Relaxed structures from a DFT study of one H2O molecule in amorphous silicon oxycarbide with 9% C and no H (modelled as Si42C10O64)

They can include metastable forms, forms that only their symmetry keeps from distorting, and reference structures, such as a clean host or a free molecule. Many lattices were held, and may come from another functional. Learned potentials proposed many of the starting structures, and made any amorphous part.

A cell of the film with one added H2O (10 C, 2 H, 65 O and 42 Si atoms), relaxed in r2SCAN+rVV10:
119
Lattice="12.1767 0.158 0.2167 0.1586 11.6059 -0.4266 0.2166 -0.4225 12.1184" pbc="T T T"
Si 0.794 10.44 -0.28
Si 2.376 4.03 0.122
O 7.116 9.654 0.16
Si 4.475 5.998 0.266
C 3.723 2.77 0.541
C 4.903 7.834 0.509
Si 3.104 8.583 0.642
Si 11.935 4.812 0.841
Si 5.453 3.262 0.927
O 3.491 0.123 1
O 10.748 5.877 1.016
O 6.444 1.938 1.133
C 11.39 3.033 1.136
C 1.692 7.432 1.113
Si 9.443 2.86 1.231
O 0.521 10.074 1.274
C 8.33 4.486 1.382
Si 7.718 9.897 1.618
C 1.294 4.513 1.686
Si 3.155 1.515 1.773
O 3.808 5.742 1.819
O 7.634 11.456 1.806
O 3.166 9.63 1.883
Si 9.544 5.64 2.019
Si 0.57 8.624 1.989
O 9.272 9.621 1.951
O 1.592 1.721 2.189
O 11.297 8.1 2.242
Si 2.228 6.036 2.278
Si 5.744 7.737 2.281
Si 7.312 1.402 2.436
Si 0.524 2.942 2.392
O 5.699 3.873 2.445
O 8.935 7.057 2.424
O 8.794 2.068 2.525
O 6.914 8.836 2.521
O 6.394 6.296 2.565
Si 6.999 4.792 2.713
Si 9.816 8.363 2.773
O 5.259 10.844 3.004
O 3.948 1.551 3.19
Si 4.078 9.74 3.196
O 10.198 4.896 3.32
O 4.656 8.23 3.407
O 0.957 8.843 3.55
O 6.489 1.518 3.84
O 2.022 6.514 3.855
Si 5.08 0.758 4.038
O 12.211 3.071 4.165
O 7.707 4.553 4.166
O 9.781 8.456 4.384
O 3.166 10.305 4.373
Si 9.268 4.62 4.636
Si 1.133 7.674 4.658
O 9.82 3.241 5.286
O 11.89 7.14 5.252
O 9.512 5.949 5.526
Si 10.297 7.379 5.483
Si 3.456 11.397 5.537
O 4.677 0.578 5.611
Si 11.411 2.978 5.584
O 2.123 0.892 5.949
O 1.699 8.424 5.998
O 11.739 1.584 6.361
O 11.796 4.148 6.649
O 9.958 8.034 6.902
O 3.329 10.457 6.866
O 0.792 10.893 6.945
Si 0.858 0.872 6.969
Si 1.889 9.666 7.057
Si 11.144 4.545 8.094
O 1.322 1.826 8.201
O 9.587 4.047 8.232
O 11.299 6.152 8.198
Si 10.334 7.433 8.344
O 1.842 9.046 8.541
O 2.357 4.344 8.801
O 7.051 3.356 9.094
O 9.029 6.893 9.148
O 11.018 8.701 9.07
Si 1.323 3.117 9.223
O 4.973 4.937 9.173
O 3.353 6.965 9.218
Si 8.663 3.269 9.327
O 11.986 3.854 9.283
O 9.2 1.74 9.42
Si 3.44 5.339 9.539
Si 2.304 8.118 9.765
O 4.585 2.504 9.907
Si 5.706 3.702 9.956
O 9.858 10.94 10.083
O 6.894 7.873 10.23
H 6.409 -0.081 10.254
O 1.138 7.161 10.4
Si 10.549 9.503 10.392
O 3.59 0.141 10.557
Si 8.421 7.396 10.553
O 6.786 0.694 10.692
Si 9.864 0.939 10.656
O 11.459 1.283 10.678
O 8.86 3.977 10.774
Si 3.551 1.729 10.9
C 1.802 2.457 10.913
O 5.267 9.802 10.925
O 9.474 8.514 11.101
Si 3.874 10.566 11.235
C 2.649 9.202 11.276
O 11.866 9.714 11.269
O 0.519 4.932 11.368
C 3.184 5.197 11.366
Si 6.109 8.539 11.487
H 6.849 0.472 11.634
Si 0.362 1.457 11.634
Si 1.581 6.153 11.601
O 8.225 6.275 11.709
C 6.064 4.237 11.782
Si 7.907 4.678 11.898
O 0.968 0.015 12.11
O 9.275 1.484 12.075

A cell of the film with one added H2O (10 C, 2 H, 65 O and 42 Si atoms), relaxed in r2SCAN+rVV10:
119
Lattice="12.1767 0.158 0.2167 0.1586 11.6059 -0.4266 0.2166 -0.4225 12.1184" pbc="T T T"
Si 0.787 10.451 -0.276
Si 2.364 4.053 0.131
O 7.163 9.479 0.161
Si 4.455 6.03 0.286
C 4.875 7.852 0.541
C 3.713 2.797 0.552
Si 3.088 8.614 0.696
Si 11.927 4.825 0.84
Si 5.447 3.297 0.916
O 3.452 0.141 0.99
O 6.456 1.997 0.994
O 10.751 5.898 1.029
C 11.386 3.047 1.123
C 1.676 7.444 1.132
Si 9.447 2.873 1.206
O 0.508 10.087 1.278
C 8.333 4.5 1.382
Si 7.709 9.882 1.604
O 7.59 11.451 1.578
C 1.284 4.525 1.681
Si 3.142 1.532 1.775
O 3.792 5.74 1.829
Si 9.542 5.657 2.026
Si 0.558 8.643 2.011
O 3.112 9.632 1.969
O 9.255 9.665 2.012
O 1.576 1.732 2.173
Si 7.303 1.389 2.279
Si 2.214 6.042 2.287
Si 5.742 7.754 2.312
O 11.278 8.133 2.264
Si 0.52 2.959 2.382
O 5.701 3.878 2.438
O 8.927 7.076 2.415
O 8.789 2.037 2.456
O 6.393 6.303 2.581
O 6.913 8.855 2.558
Si 7 4.794 2.719
Si 9.796 8.382 2.798
O 5.244 10.841 2.887
O 3.945 1.571 3.172
O 10.193 4.905 3.324
Si 4.075 9.762 3.265
O 4.653 8.235 3.43
O 0.947 8.843 3.575
O 6.505 1.491 3.687
O 1.998 6.496 3.862
Si 5.101 0.738 3.951
O 12.229 3.11 4.155
O 7.711 4.522 4.165
O 9.741 8.439 4.407
O 3.348 10.343 4.542
Si 9.272 4.591 4.638
Si 1.095 7.644 4.66
O 11.847 7.095 5.213
O 9.852 3.216 5.278
O 4.84 0.589 5.528
O 9.485 5.915 5.544
Si 10.266 7.349 5.486
Si 11.451 2.97 5.58
Si 3.708 11.422 5.803
O 1.628 8.347 6.023
O 2.3 0.862 6.079
O 11.861 1.576 6.311
O 11.797 4.136 6.662
O 9.946 8.011 6.905
O 3.347 10.241 6.936
O 0.824 10.875 6.923
Si 0.952 0.845 6.96
Si 1.864 9.598 7.054
O 4.36 0.579 7.825
H 4.834 1.421 7.857
Si 11.139 4.537 8.1
O 1.319 1.81 8.23
O 9.581 4.028 8.236
O 11.286 6.141 8.21
Si 10.323 7.427 8.351
O 1.74 9.014 8.561
H 4.12 0.262 8.716
O 2.349 4.339 8.807
O 7.029 3.351 9.119
O 11.019 8.701 9.056
Si 1.314 3.11 9.225
O 4.939 4.931 9.165
O 9.016 6.898 9.158
O 3.323 6.974 9.222
Si 8.651 3.278 9.337
O 11.978 3.85 9.294
O 9.13 1.726 9.437
Si 3.41 5.355 9.546
Si 2.27 8.125 9.778
O 4.661 2.469 9.957
Si 5.702 3.755 9.99
O 9.879 10.956 10.058
O 6.851 7.834 10.217
O 1.115 7.172 10.43
Si 10.558 9.51 10.373
O 3.639 0.158 10.55
Si 9.891 0.949 10.639
O 11.474 1.318 10.649
Si 8.401 7.42 10.557
O 8.845 3.994 10.775
Si 3.552 1.752 10.941
C 1.81 2.467 10.918
O 5.292 9.817 10.98
O 9.473 8.536 11.075
Si 3.888 10.564 11.245
C 2.647 9.215 11.288
O 11.865 9.723 11.264
O 0.515 4.937 11.368
C 3.173 5.214 11.375
Si 6.093 8.508 11.492
Si 0.362 1.473 11.63
Si 1.568 6.168 11.624
O 8.24 6.295 11.716
C 6.053 4.291 11.792
Si 7.907 4.709 11.91
O 9.288 1.507 12.038
O 0.954 0.026 12.097

A cell of the film with one added H2O (10 C, 2 H, 65 O and 42 Si atoms), relaxed in r2SCAN+rVV10:
119
Lattice="12.1767 0.158 0.2167 0.1586 11.6059 -0.4266 0.2166 -0.4225 12.1184" pbc="T T T"
Si 0.772 10.446 -0.274
Si 2.337 4.048 0.121
O 7.13 9.599 0.146
Si 4.45 6.008 0.264
C 4.88 7.839 0.506
C 3.67 2.78 0.555
Si 3.085 8.587 0.638
Si 11.904 4.826 0.822
Si 5.407 3.268 0.914
O 3.442 0.131 1.015
O 10.72 5.901 0.968
O 6.396 1.947 1.066
C 11.356 3.047 1.129
C 1.668 7.443 1.111
Si 9.409 2.863 1.22
C 8.307 4.485 1.32
O 0.507 10.094 1.285
Si 7.699 9.9 1.602
C 1.256 4.531 1.68
Si 3.108 1.524 1.782
O 3.779 5.744 1.816
O 7.584 11.459 1.763
O 3.142 9.626 1.887
O 9.255 9.646 1.945
Si 9.506 5.657 1.954
Si 0.552 8.639 1.988
O 1.545 1.732 2.198
O 11.28 8.111 2.227
Si 2.202 6.048 2.273
Si 5.728 7.747 2.271
Si 7.257 1.407 2.368
Si 0.488 2.965 2.38
O 5.68 3.873 2.43
O 8.911 7.074 2.383
O 8.735 2.082 2.51
O 6.377 6.302 2.542
O 6.895 8.849 2.522
Si 6.982 4.797 2.663
Si 9.796 8.375 2.748
O 5.23 10.85 2.993
O 3.899 1.557 3.199
Si 4.058 9.739 3.194
O 10.172 4.912 3.263
O 4.643 8.232 3.405
O 0.936 8.857 3.55
O 6.452 1.524 3.794
O 2.009 6.528 3.851
Si 5.048 0.762 4.019
O 7.696 4.559 4.124
O 12.179 3.117 4.157
O 9.763 8.468 4.358
O 3.155 10.308 4.377
Si 9.255 4.661 4.582
Si 1.12 7.687 4.654
O 11.877 7.145 5.234
O 9.8 3.28 5.279
O 9.495 5.973 5.488
Si 10.289 7.401 5.459
Si 3.439 11.408 5.532
O 4.663 0.592 5.603
Si 11.414 3.021 5.585
O 2.105 0.906 5.938
O 1.678 8.438 5.998
O 11.721 1.618 6.353
H 8.653 2.587 6.495
O 11.782 4.183 6.652
O 9.964 8.059 6.876
O 3.303 10.477 6.865
O 0.766 10.911 6.928
Si 0.84 0.888 6.959
H 7.175 2.343 7.015
Si 1.864 9.683 7.055
O 8.11 2.301 7.256
Si 11.125 4.568 8.11
O 1.306 1.837 8.194
O 9.593 4.054 8.236
O 11.285 6.175 8.202
Si 10.317 7.458 8.324
O 1.811 9.072 8.542
O 2.323 4.355 8.799
Si 8.543 3.134 9.12
O 6.899 3.29 9.1
O 8.985 6.926 9.082
O 11 8.718 9.061
Si 1.298 3.124 9.223
O 4.912 4.945 9.166
O 3.314 6.986 9.208
O 11.969 3.864 9.286
O 9.109 1.635 9.451
Si 3.389 5.364 9.537
Si 2.272 8.14 9.765
O 4.546 2.481 9.945
Si 5.619 3.722 9.981
O 9.84 10.917 10.142
O 6.859 7.856 10.219
O 1.109 7.176 10.397
Si 10.532 9.476 10.409
Si 8.393 7.374 10.512
O 3.554 0.144 10.576
O 8.725 3.867 10.632
Si 9.849 0.918 10.677
O 11.433 1.294 10.665
Si 3.49 1.725 10.926
C 1.762 2.466 10.916
O 5.255 9.815 10.963
O 9.468 8.459 11.09
C 2.627 9.211 11.279
O 11.851 9.681 11.287
Si 3.86 10.569 11.251
O 0.503 4.938 11.352
C 3.152 5.213 11.366
Si 6.095 8.537 11.479
Si 0.325 1.467 11.632
Si 1.552 6.17 11.6
O 8.225 6.21 11.625
C 6.01 4.246 11.778
Si 7.884 4.616 11.795
O 0.922 0.022 12.107
O 9.255 1.459 12.089

A cell of the film with one added H2O (10 C, 2 H, 65 O and 42 Si atoms), relaxed in r2SCAN+rVV10:
119
Lattice="12.1767 0.158 0.2167 0.1586 11.6059 -0.4266 0.2166 -0.4225 12.1184" pbc="T T T"
Si 0.851 10.423 -0.265
O 0.784 0.421 -0.001
Si 2.412 4.016 0.146
O 7.225 9.47 0.187
Si 4.51 5.987 0.293
C 4.937 7.808 0.541
C 3.753 2.762 0.574
Si 3.147 8.564 0.668
Si 5.483 3.258 0.941
Si 11.972 4.798 0.857
O 3.511 0.114 1.038
O 10.79 5.867 1.039
O 6.48 1.95 1.067
C 11.426 3.018 1.148
C 1.731 7.412 1.135
Si 9.48 2.837 1.241
O 0.573 10.06 1.29
C 8.371 4.474 1.405
Si 7.752 9.861 1.639
C 1.327 4.497 1.704
O 7.606 11.424 1.676
Si 3.189 1.506 1.811
O 3.843 5.714 1.84
O 3.204 9.611 1.904
Si 9.581 5.637 2.035
Si 0.609 8.61 2.007
O 9.3 9.645 2.036
O 1.618 1.704 2.203
O 11.327 8.104 2.245
Si 2.266 6.015 2.302
Si 5.779 7.726 2.319
Si 7.322 1.364 2.362
Si 0.559 2.928 2.408
O 8.973 7.059 2.43
O 8.811 2.019 2.502
O 5.743 3.856 2.458
O 6.437 6.285 2.603
O 6.937 8.837 2.578
Si 7.037 4.777 2.73
Si 9.855 8.359 2.804
O 5.277 10.859 3.029
O 3.967 1.548 3.227
Si 4.117 9.74 3.217
O 10.225 4.89 3.341
O 4.683 8.221 3.433
O 0.981 8.817 3.572
O 6.544 1.474 3.791
O 2.058 6.493 3.876
Si 5.114 0.783 4.079
O 12.242 3.06 4.179
O 7.733 4.514 4.196
O 9.827 8.422 4.414
O 3.189 10.277 4.397
Si 9.305 4.594 4.656
Si 1.167 7.648 4.679
O 9.857 3.214 5.301
H 5.961 3.621 5.313
O 11.928 7.099 5.273
O 5.036 3.343 5.384
Si 10.338 7.343 5.509
Si 11.452 2.954 5.6
O 9.54 5.917 5.555
Si 3.509 11.357 5.562
O 4.742 0.515 5.652
O 2.187 0.869 5.981
O 1.726 8.396 6.022
H 4.867 3.262 6.332
O 11.793 1.561 6.373
O 11.828 4.121 6.669
O 9.997 8.003 6.924
O 3.37 10.417 6.89
Si 0.911 0.847 6.983
O 0.835 10.872 6.963
Si 1.927 9.638 7.077
Si 11.182 4.515 8.116
O 1.367 1.804 8.219
O 11.331 6.12 8.222
O 9.629 3.998 8.26
Si 10.373 7.409 8.367
O 1.878 9.023 8.564
O 2.398 4.317 8.816
O 7.085 3.325 9.133
O 11.076 8.677 9.075
Si 1.364 3.092 9.241
O 4.994 4.889 9.17
O 3.398 6.944 9.233
O 9.067 6.875 9.17
O 12.027 3.829 9.304
Si 8.7 3.242 9.361
O 9.177 1.69 9.467
Si 3.47 5.322 9.557
Si 2.354 8.103 9.787
O 4.696 2.438 9.975
Si 5.745 3.701 9.997
O 9.926 10.919 10.097
O 6.916 7.826 10.236
O 1.187 7.145 10.42
Si 10.614 9.476 10.4
O 3.653 0.121 10.6
Si 8.457 7.389 10.574
Si 9.931 0.915 10.675
O 11.513 1.288 10.675
O 8.898 3.955 10.802
Si 3.597 1.704 10.943
C 1.852 2.44 10.93
O 5.349 9.798 11.026
O 9.539 8.491 11.103
C 2.709 9.184 11.296
O 11.929 9.685 11.278
Si 3.943 10.548 11.281
O 0.557 4.916 11.384
C 3.224 5.179 11.384
Si 6.157 8.491 11.514
Si 1.62 6.138 11.624
Si 0.408 1.445 11.65
O 8.281 6.257 11.726
C 6.1 4.242 11.805
Si 7.948 4.671 11.924
O 9.324 1.467 12.077

A cell of the film with one added H2O (10 C, 2 H, 65 O and 42 Si atoms), relaxed in r2SCAN+rVV10:
119
Lattice="11.4653 -0.0098 0.0348 -0.0104 11.7536 -0.1837 0.0364 -0.1831 11.8966" pbc="T T T"
Si 0.85 6.247 -0.06
O 1.054 7.856 -0.045
Si 8.116 8.595 0.112
Si 5.295 9.461 0.243
O 3.35 0.63 0.294
Si 2.527 3.945 0.355
O 0.19 10.322 0.399
O 9.247 5.405 0.542
Si 5.572 3.938 0.612
O 1.1 3.335 0.848
C 9.782 8.253 0.937
Si 8.721 3.94 1.014
O 3.903 9.224 1.09
C 6.894 9.493 1.206
Si 9.973 6.471 1.53
C 3.887 3.925 1.606
C 7.859 1.15 1.679
C 0.255 5.877 1.678
C 7.018 4.068 1.808
Si 3.121 0.212 1.857
O 4.111 6.775 1.935
Si 0.338 10.901 1.889
O 11.136 0.599 1.975
Si 0.132 3.944 2.04
Si 7.48 11.165 1.999
O 1.923 10.989 2.13
C 9.912 3.241 2.217
O 9.061 10.788 2.155
O 4.531 11.402 2.2
Si 9.779 1.404 2.376
Si 3.744 8.287 2.406
O 6.782 6.855 2.495
Si 9.621 9.305 2.503
O 2.835 1.551 2.669
Si 6.853 8.452 2.728
Si 6.962 2.459 2.757
Si 3.884 5.399 2.76
O 2.149 8.122 2.852
Si 3.905 2.685 3.044
O 9.327 6.278 3.017
O 11.124 9.791 2.973
Si 6.728 5.363 3.139
Si 1.221 6.739 3.112
O 5.421 2.107 3.188
O 8.369 8.734 3.418
O 0.86 3.526 3.453
C 5.224 8.947 3.541
O 6.715 11.274 3.479
O 5.209 5.028 3.608
Si 5.153 10.781 3.553
O 9.867 1.446 4.041
C 2.471 5.687 3.979
O 7.768 2.836 4.128
Si 9.416 3.043 4.214
O 0.034 6.868 4.25
Si 10.086 6.071 4.444
O 3.273 3.173 4.489
Si 1.891 4.051 4.576
O 7.43 5.414 4.61
O 10.101 4.469 4.735
O 4.167 11.227 4.767
O 4.58 6.974 5.156
Si 5.474 8.277 5.241
Si 3.061 6.608 5.464
O 9.331 6.773 5.684
O 6.939 7.781 5.714
Si 7.76 6.396 5.851
O 2.14 7.915 5.875
O 1.144 4.082 6.038
O 9.36 2.696 6.141
Si 4.13 10.655 6.287
O 4.97 9.277 6.388
H 8.654 2.118 6.467
H 9.525 3.43 6.763
O 3.338 5.768 6.84
O 2.667 10.305 6.889
O 7.545 5.59 7.229
Si 1.966 8.865 7.21
O 5.008 -0.03 7.269
Si 0.902 4.449 7.601
O 0.444 9.183 7.67
O 10.809 4.528 8.146
O 1.22 5.996 8.057
Si 2.795 6.375 8.251
O 2.8 7.997 8.365
O 1.899 3.494 8.468
O 10.288 7.296 8.497
O 9.469 10.052 8.599
Si 5.784 0.06 8.656
O 6.615 1.446 8.658
Si 10.647 8.876 8.704
Si 7.472 5.347 8.826
O 6.863 10.641 8.768
O 4.576 3.1 8.863
O 7.035 3.856 9.219
Si 10.437 5.812 9.192
Si 3.219 3.784 9.383
O 3.435 5.426 9.389
O 6.369 6.38 9.406
Si 6.002 2.676 9.537
O 8.9 5.497 9.552
Si 8.25 10.531 9.632
O 4.554 0.231 9.719
O 11.081 8.957 10.237
O 11.366 5.756 10.56
O 8.238 9.274 10.644
O 8.298 0.172 10.737
O 3.013 3.096 10.84
Si 6.085 6.584 10.99
O 5.237 7.972 11.136
Si 4.765 0.474 11.312
C 5.919 2.063 11.371
O 5.426 10.763 11.483
O 8.643 2.76 11.589
O 5.557 5.135 11.567
Si 7.732 1.398 11.739
O 7.498 6.964 11.685
O 2.3 5.309 11.762
Si 11.292 8.684 11.789

A cell of the film with one added H2O (10 C, 2 H, 65 O and 42 Si atoms), relaxed in r2SCAN+rVV10:
119
Lattice="11.4653 -0.0098 0.0348 -0.0104 11.7536 -0.1837 0.0364 -0.1831 11.8966" pbc="T T T"
Si 11.197 8.848 -0.053
Si 0.851 6.282 -0.046
O 1.045 7.893 0.05
O 3.399 0.737 0.242
Si 8.145 8.636 0.205
O 0.079 10.397 0.189
Si 2.538 3.964 0.333
Si 5.304 9.49 0.253
O 9.242 5.436 0.543
Si 5.579 3.947 0.593
O 1.117 3.34 0.834
Si 8.707 3.968 0.975
C 9.777 8.294 1.098
O 3.903 9.218 1.084
C 6.888 9.534 1.238
C 3.889 3.929 1.589
Si 9.958 6.49 1.563
C 7.877 1.116 1.693
C 0.245 5.873 1.682
Si 0.338 10.963 1.668
Si 3.142 0.269 1.775
O 11.098 0.646 1.846
C 7.018 4.056 1.797
O 4.061 6.775 1.932
O 1.922 11.032 1.858
Si 0.146 3.956 2.007
Si 7.495 11.148 2.118
C 9.916 3.252 2.15
O 4.503 11.413 2.184
Si 9.756 1.372 2.359
O 6.7 6.828 2.446
Si 3.702 8.29 2.401
O 9.05 10.824 2.528
O 2.826 1.561 2.65
Si 6.96 2.447 2.75
Si 6.771 8.429 2.698
Si 3.871 5.395 2.753
Si 9.672 9.33 2.845
O 11.274 9.886 2.791
O 2.111 8.109 2.879
Si 3.902 2.691 3.033
O 9.318 6.164 3.044
Si 6.7 5.356 3.124
Si 1.212 6.7 3.117
O 5.419 2.113 3.186
O 8.213 8.658 3.425
O 0.812 3.554 3.459
C 5.163 8.949 3.529
O 6.636 11.306 3.535
O 5.189 4.998 3.601
Si 5.088 10.786 3.551
O 9.919 1.542 4.035
Si 9.43 3.117 3.961
C 2.468 5.672 3.983
O 7.807 2.868 4.095
O 0.022 6.74 4.288
O 3.249 3.157 4.476
Si 10.059 5.959 4.475
Si 1.875 4.044 4.579
O 7.388 5.433 4.604
O 10.111 9.141 4.639
H 11.062 9.185 4.83
O 4.094 11.213 4.771
O 9.99 4.365 4.858
O 4.573 6.964 5.122
Si 5.449 8.28 5.225
H 9.662 8.43 5.164
Si 3.061 6.6 5.464
O 9.295 6.789 5.648
O 6.91 7.791 5.736
Si 7.706 6.392 5.856
O 2.134 7.91 5.899
O 1.136 4.085 6.04
Si 4.119 10.653 6.296
O 4.93 9.258 6.381
O 3.376 5.768 6.833
O 2.667 10.302 6.935
O 5.057 -0.059 7.246
O 7.541 5.613 7.241
Si 1.995 8.847 7.258
Si 0.914 4.433 7.615
O 0.466 9.154 7.724
O 1.263 5.982 8.053
O 10.855 4.504 8.213
Si 2.834 6.353 8.252
O 1.943 3.475 8.441
O 10.295 7.235 8.385
O 2.843 7.976 8.386
Si 5.838 0.049 8.633
O 9.501 10.006 8.635
O 6.66 1.437 8.652
Si 10.642 8.797 8.724
O 4.606 3.068 8.85
Si 7.495 5.356 8.838
O 6.907 10.625 8.78
O 7.042 3.874 9.232
Si 10.453 5.797 9.193
Si 3.255 3.766 9.361
O 3.483 5.405 9.381
O 6.411 6.406 9.427
Si 6.043 2.666 9.517
O 8.916 5.509 9.573
O 4.598 0.224 9.686
Si 8.284 10.522 9.662
O 10.984 8.695 10.27
O 11.377 5.805 10.571
O 8.329 0.182 10.736
O 8.286 9.314 10.728
O 3.031 3.111 10.827
Si 6.131 6.617 11.009
O 5.271 7.997 11.149
Si 4.808 0.502 11.271
C 5.951 2.07 11.354
O 5.424 10.785 11.484
O 8.653 2.756 11.584
O 5.591 5.165 11.582
Si 7.749 1.387 11.738
O 7.533 7.012 11.717
O 2.295 5.33 11.758

A cell of the film with one added H2O (10 C, 2 H, 65 O and 42 Si atoms), relaxed in r2SCAN+rVV10:
119
Lattice="11.4653 -0.0098 0.0348 -0.0104 11.7536 -0.1837 0.0364 -0.1831 11.8966" pbc="T T T"
Si 0.854 6.274 -0.05
O 1.061 7.876 -0.02
Si 11.278 8.921 -0.013
Si 8.121 8.588 0.111
Si 5.298 9.457 0.237
O 3.368 0.656 0.27
Si 2.528 3.952 0.331
O 9.232 5.424 0.531
Si 5.554 3.928 0.595
O 0.165 10.298 0.645
O 1.106 3.331 0.83
Si 8.687 3.96 0.952
C 9.769 8.245 0.964
O 3.91 9.216 1.088
C 6.898 9.492 1.199
Si 9.963 6.47 1.542
C 3.87 3.906 1.599
C 7.852 1.142 1.665
C 0.251 5.879 1.681
Si 3.158 0.174 1.81
C 7.003 4.061 1.788
O 11.106 0.603 1.905
O 4.092 6.768 1.935
Si 0.145 3.962 2
Si 7.48 11.153 2.004
C 9.913 3.245 2.118
O 2.011 10.91 2.061
O 9.059 10.796 2.214
Si 0.377 10.945 2.157
O 4.587 11.418 2.163
Si 9.758 1.375 2.296
Si 3.729 8.285 2.405
O 6.766 6.844 2.479
Si 9.612 9.293 2.531
O 2.83 1.489 2.683
Si 6.944 2.451 2.738
Si 6.843 8.443 2.715
Si 3.869 5.389 2.753
O 2.136 8.108 2.869
Si 3.884 2.665 3.036
O 9.334 6.198 3.036
Si 6.707 5.357 3.127
Si 1.208 6.724 3.13
O 11.078 9.723 3.097
O 5.41 2.113 3.2
O 8.346 8.706 3.42
O 0.813 3.532 3.451
C 5.218 8.951 3.523
Si 5.159 10.783 3.537
O 6.721 11.276 3.484
O 5.193 5.004 3.596
Si 9.427 3.131 3.929
H 1.43 0.72 3.954
O 9.92 1.541 4.013
C 2.466 5.674 3.979
O 0.693 0.093 4.098
O 7.814 2.849 4.075
H 11.361 0.632 4.35
O 0.027 6.764 4.289
O 3.217 3.137 4.473
Si 10.064 6.001 4.484
Si 1.862 4.06 4.577
O 7.404 5.402 4.598
O 4.16 11.232 4.743
O 10.015 4.371 4.798
O 4.565 6.984 5.101
Si 5.474 8.276 5.218
Si 3.062 6.607 5.462
O 9.312 6.715 5.711
O 6.93 7.764 5.695
Si 7.728 6.367 5.854
O 2.139 7.909 5.89
O 1.121 4.105 6.038
Si 4.143 10.659 6.269
O 4.974 9.276 6.365
O 3.387 5.771 6.828
O 2.685 10.309 6.88
O 5.037 -0.033 7.241
O 7.477 5.585 7.229
Si 1.996 8.868 7.229
Si 0.897 4.484 7.611
O 0.497 9.2 7.744
O 1.268 6.026 8.038
O 10.836 4.58 8.199
Si 2.843 6.38 8.24
O 1.908 3.511 8.446
O 2.866 8.002 8.358
Si 5.81 0.054 8.632
O 10.333 7.35 8.601
O 9.51 10.077 8.631
O 6.629 1.442 8.663
O 4.577 3.082 8.843
Si 7.458 5.345 8.824
Si 10.703 8.926 8.794
O 6.886 10.634 8.754
Si 10.432 5.836 9.229
O 7.024 3.867 9.258
Si 3.229 3.785 9.36
O 3.465 5.423 9.381
O 6.354 6.38 9.407
Si 6.005 2.669 9.522
O 8.884 5.532 9.544
Si 8.264 10.529 9.632
O 4.569 0.211 9.69
O 11.121 9.086 10.331
O 11.358 5.765 10.597
O 8.243 9.267 10.642
O 8.291 0.165 10.743
O 3.016 3.106 10.82
Si 6.076 6.583 10.987
O 5.23 7.97 11.133
Si 4.775 0.468 11.279
C 5.91 2.056 11.358
O 5.423 10.755 11.468
O 8.622 2.761 11.554
O 5.539 5.137 11.574
Si 7.715 1.393 11.716
O 7.487 6.963 11.687
O 2.298 5.319 11.763

A cell of the film with one added H2O (10 C, 2 H, 65 O and 42 Si atoms), relaxed in r2SCAN+rVV10:
119
Lattice="11.4653 -0.0098 0.0348 -0.0104 11.7536 -0.1837 0.0364 -0.1831 11.8966" pbc="T T T"
Si 0.85 6.281 -0.073
O 1.027 7.893 -0.059
Si 8.089 8.591 0.112
O 3.342 0.641 0.274
Si 2.528 3.968 0.333
Si 5.283 9.469 0.255
O 0.098 10.331 0.302
O 9.236 5.426 0.53
Si 5.546 3.945 0.606
O 1.103 3.351 0.828
C 9.75 8.252 0.939
Si 8.69 3.966 0.967
O 3.894 9.23 1.107
C 6.885 9.502 1.22
Si 9.964 6.48 1.528
C 3.869 3.933 1.605
C 7.844 1.163 1.696
C 0.256 5.902 1.673
Si 3.106 0.213 1.828
C 7.001 4.077 1.796
Si 0.319 10.88 1.795
O 11.123 0.59 1.946
O 4.096 6.782 1.94
Si 0.145 3.977 2.002
O 1.9 10.973 2.027
Si 7.459 11.173 2.008
C 9.919 3.245 2.129
O 9.045 10.815 2.201
O 4.504 11.409 2.21
Si 9.764 1.369 2.35
Si 3.731 8.292 2.419
O 6.783 6.863 2.505
Si 9.612 9.312 2.481
O 2.809 1.544 2.653
Si 6.849 8.46 2.736
Si 6.938 2.471 2.757
Si 3.867 5.404 2.76
O 2.136 8.128 2.877
O 11.13 9.784 2.91
Si 3.875 2.682 3.034
O 9.332 6.2 3.023
Si 6.706 5.367 3.126
Si 1.215 6.738 3.131
O 5.401 2.123 3.195
O 8.379 8.729 3.423
O 0.818 3.584 3.45
C 5.217 8.951 3.548
O 6.695 11.283 3.485
O 5.193 5.036 3.606
Si 5.134 10.787 3.56
Si 9.422 3.119 3.945
O 9.89 1.537 4.029
C 2.475 5.699 3.992
O 7.799 2.88 4.094
O 0.016 6.789 4.285
O 3.235 3.167 4.474
Si 10.074 5.98 4.454
Si 1.872 4.068 4.584
O 7.406 5.396 4.599
O 10.009 4.373 4.806
O 4.167 11.233 4.786
O 4.607 6.985 5.191
Si 5.498 8.29 5.244
Si 3.086 6.601 5.488
O 9.305 6.704 5.685
O 6.976 7.779 5.69
Si 7.708 6.344 5.856
O 2.182 7.906 5.94
O 1.128 4.104 6.041
H 9.735 8.114 6.302
Si 4.202 10.678 6.313
O 5.081 9.321 6.391
H 9.186 9.594 6.645
O 9.93 8.983 6.744
O 3.387 5.703 6.82
O 2.779 10.285 6.96
O 7.484 5.591 7.244
O 5.087 0.014 7.258
Si 2.089 8.844 7.309
Si 0.918 4.444 7.623
O 0.647 9.188 7.897
O 1.304 5.977 8.077
O 10.858 4.518 8.209
Si 2.885 6.317 8.248
O 1.926 3.455 8.443
O 10.348 7.23 8.407
O 2.985 7.93 8.378
Si 10.602 8.877 8.542
Si 5.835 0.077 8.664
O 6.675 1.451 8.719
O 9.534 10.223 8.732
Si 7.464 5.359 8.847
O 6.897 10.649 8.78
O 4.581 3.015 8.851
Si 10.447 5.806 9.194
O 6.997 3.894 9.282
Si 3.239 3.729 9.362
O 3.512 5.358 9.38
O 6.366 6.41 9.415
Si 6.013 2.672 9.556
O 8.896 5.524 9.552
O 4.583 0.22 9.71
Si 8.264 10.57 9.69
O 10.897 8.801 10.173
O 11.353 5.758 10.583
O 8.172 9.276 10.653
O 8.264 0.182 10.815
O 3.016 3.09 10.838
Si 6.059 6.595 10.994
O 5.215 7.983 11.149
Si 4.761 0.478 11.302
C 5.895 2.072 11.392
O 5.418 10.774 11.506
O 8.606 2.775 11.568
O 5.526 5.147 11.575
O 2.299 5.332 11.748
O 7.464 6.96 11.711
Si 11.223 8.671 11.703
Si 7.695 1.417 11.76
